Relaxed structures from a DFT study of HCN adsorbed on Si-terminated PtSi(011) (axes b < a < c)

They can include metastable forms and reference structures, such as a clean host or a free molecule. Learned potentials proposed many of the starting structures, and made any amorphous part.

A slab (CHNPt48Si48), relaxed in rev-vdW-DF2 with the first 48 atoms held:
99
Lattice="13.2958 0 0 -5.9615 11.8844 0 0 0 25" pbc="T T F"
Si 6.135 1.099 6
Si 12.101 1.52 6
Si 1.321 4.07 6
Si 7.286 4.491 6
Si -3.494 7.041 6
Si 2.472 7.462 6
Si 4.988 10.012 6
Si -2.342 10.433 6
Pt 3.877 0.831 6.859
Pt 8.06 2.352 6.859
Pt -0.938 3.802 6.859
Pt 3.245 5.323 6.859
Pt 7.544 6.773 6.859
Pt -1.569 8.294 6.859
Pt 2.729 9.744 6.859
Pt 6.912 11.265 6.859
Pt 10.164 0.376 7.21
Pt 1.167 1.826 7.21
Pt 5.35 3.347 7.21
Pt 9.648 4.797 7.21
Pt 0.535 6.318 7.21
Pt 4.834 7.768 7.21
Pt -4.279 9.289 7.21
Pt 0.019 10.739 7.21
Si 7.906 0.108 8.069
Si 10.422 2.658 8.069
Si 3.091 3.079 8.069
Si 5.607 5.629 8.069
Si -1.723 6.051 8.069
Si 0.793 8.601 8.069
Si 6.758 9.022 8.069
Si -4.021 11.572 8.069
Si 4.608 0.151 9.099
Si 7.124 2.701 9.099
Si -0.206 3.122 9.099
Si 2.31 5.672 9.099
Si 8.275 6.093 9.099
Si -2.505 8.643 9.099
Si 3.461 9.065 9.099
Si 5.977 11.615 9.099
Pt 0.567 0.984 9.958
Pt 4.866 2.433 9.958
Pt 9.049 3.955 9.958
Pt 0.051 5.405 9.958
Pt 4.234 6.926 9.958
Pt 8.533 8.376 9.958
Pt -0.58 9.897 9.958
Pt 3.719 11.347 9.958
Pt 2.131 3.48 10.23
Pt 6.96 0.467 10.26
Pt 11.171 1.961 10.263
Pt 6.355 4.927 10.298
Pt -2.678 6.417 10.266
Pt 1.545 7.907 10.266
Pt 5.812 9.39 10.278
Pt -3.283 10.859 10.255
Si 2.865 1.305 10.975
Si 8.939 1.641 11.129
Si -1.982 4.271 11.116
Si 4.13 4.615 11.141
Si 6.511 7.241 11.132
Si -0.685 7.573 11.126
Si 1.711 10.207 11.112
Si 7.791 10.546 11.174
Si -0.483 1.207 12.298
Si 5.546 1.631 12.278
Si 7.987 4.189 12.312
Si 0.705 4.627 12.27
Si 3.252 7.16 12.292
Si 9.174 7.591 12.307
Si -1.581 10.072 12.266
Si 4.416 10.561 12.303
Pt 1.525 2.406 12.836
Pt 3.591 0.373 12.989
Pt 9.997 5.396 13.032
Pt 0.401 11.315 13.017
Pt 10.517 0.978 13.074
Pt 0.918 6.91 13.051
Pt 5.225 8.392 13.065
Pt -3.934 9.885 13.12
Pt 7.825 1.898 13.215
Pt -1.255 3.4 13.192
Pt 5.651 3.862 13.211
Pt 3.03 4.872 13.23
Pt 7.203 6.339 13.221
Pt -1.801 7.823 13.21
Pt 2.442 9.325 13.192
Pt 6.731 10.868 13.313
Si 3.613 2.619 14.117
Si 1.44 0.295 14.173
Si 9.759 3.16 14.166
Si -1.008 5.677 14.163
Si 4.936 6.124 14.192
Si 7.477 8.646 14.179
Si 0.156 9.066 14.156
Si 2.644 11.609 14.161
N 3.152 1.979 15.744
C 2.212 1.123 15.85
H 1.881 0.806 16.852

A slab (CHNPt48Si48), relaxed in rev-vdW-DF2 with the first 48 atoms held:
99
Lattice="13.2958 0 0 -5.9615 11.8844 0 0 0 25" pbc="T T F"
Si 6.135 1.099 6
Si 12.101 1.52 6
Si 1.321 4.07 6
Si 7.286 4.491 6
Si -3.494 7.041 6
Si 2.472 7.462 6
Si 4.988 10.012 6
Si -2.342 10.433 6
Pt 3.877 0.831 6.859
Pt 8.06 2.352 6.859
Pt -0.938 3.802 6.859
Pt 3.245 5.323 6.859
Pt 7.544 6.773 6.859
Pt -1.569 8.294 6.859
Pt 2.729 9.744 6.859
Pt 6.912 11.265 6.859
Pt 10.164 0.376 7.21
Pt 1.167 1.826 7.21
Pt 5.35 3.347 7.21
Pt 9.648 4.797 7.21
Pt 0.535 6.318 7.21
Pt 4.834 7.768 7.21
Pt -4.279 9.289 7.21
Pt 0.019 10.739 7.21
Si 7.906 0.108 8.069
Si 10.422 2.658 8.069
Si 3.091 3.079 8.069
Si 5.607 5.629 8.069
Si -1.723 6.051 8.069
Si 0.793 8.601 8.069
Si 6.758 9.022 8.069
Si -4.021 11.572 8.069
Si 4.608 0.151 9.099
Si 7.124 2.701 9.099
Si -0.206 3.122 9.099
Si 2.31 5.672 9.099
Si 8.275 6.093 9.099
Si -2.505 8.643 9.099
Si 3.461 9.065 9.099
Si 5.977 11.615 9.099
Pt 0.567 0.984 9.958
Pt 4.866 2.433 9.958
Pt 9.049 3.955 9.958
Pt 0.051 5.405 9.958
Pt 4.234 6.926 9.958
Pt 8.533 8.376 9.958
Pt -0.58 9.897 9.958
Pt 3.719 11.347 9.958
Pt 6.955 0.472 10.268
Pt 11.176 1.972 10.263
Pt 2.141 3.438 10.258
Pt 6.362 4.942 10.26
Pt -2.678 6.41 10.252
Pt 1.555 7.914 10.265
Pt 5.794 9.387 10.276
Pt -3.272 10.867 10.338
Si 2.844 1.299 11.141
Si 8.944 1.642 11.118
Si -1.97 4.275 11.118
Si 4.127 4.614 11.12
Si 6.506 7.242 11.093
Si -0.679 7.58 11.1
Si 1.697 10.214 11.124
Si 7.774 10.586 11.101
Si -0.433 1.238 12.279
Si 5.543 1.662 12.3
Si 8.058 4.202 12.285
Si 0.716 4.625 12.29
Si 3.234 7.158 12.291
Si 9.212 7.61 12.278
Si -1.563 10.164 12.273
Si 4.392 10.558 12.276
Pt 10.542 0.981 13.039
Pt 1.548 2.442 13.036
Pt 5.741 3.978 13.032
Pt 10.018 5.415 13.044
Pt 0.919 6.93 13.046
Pt 5.18 8.364 13.102
Pt 0.409 11.355 13.05
Pt 3.604 0.465 13.228
Pt 7.845 1.909 13.201
Pt -1.246 3.406 13.197
Pt 3.021 4.87 13.2
Pt 7.231 6.401 13.187
Pt -1.767 7.835 13.175
Pt 2.444 9.35 13.204
Pt -3.814 9.912 13.199
Pt 6.702 10.824 13.193
Si 7.378 8.671 14.101
Si 1.259 0.227 14.173
Si 3.829 2.746 14.186
Si 9.781 3.149 14.164
Si -0.998 5.693 14.161
Si 4.948 6.091 14.185
Si 0.161 9.091 14.154
Si 2.684 11.639 14.16
C -3.923 9.27 15.221
N 8.319 8.698 15.623
H -3.034 9.458 15.844
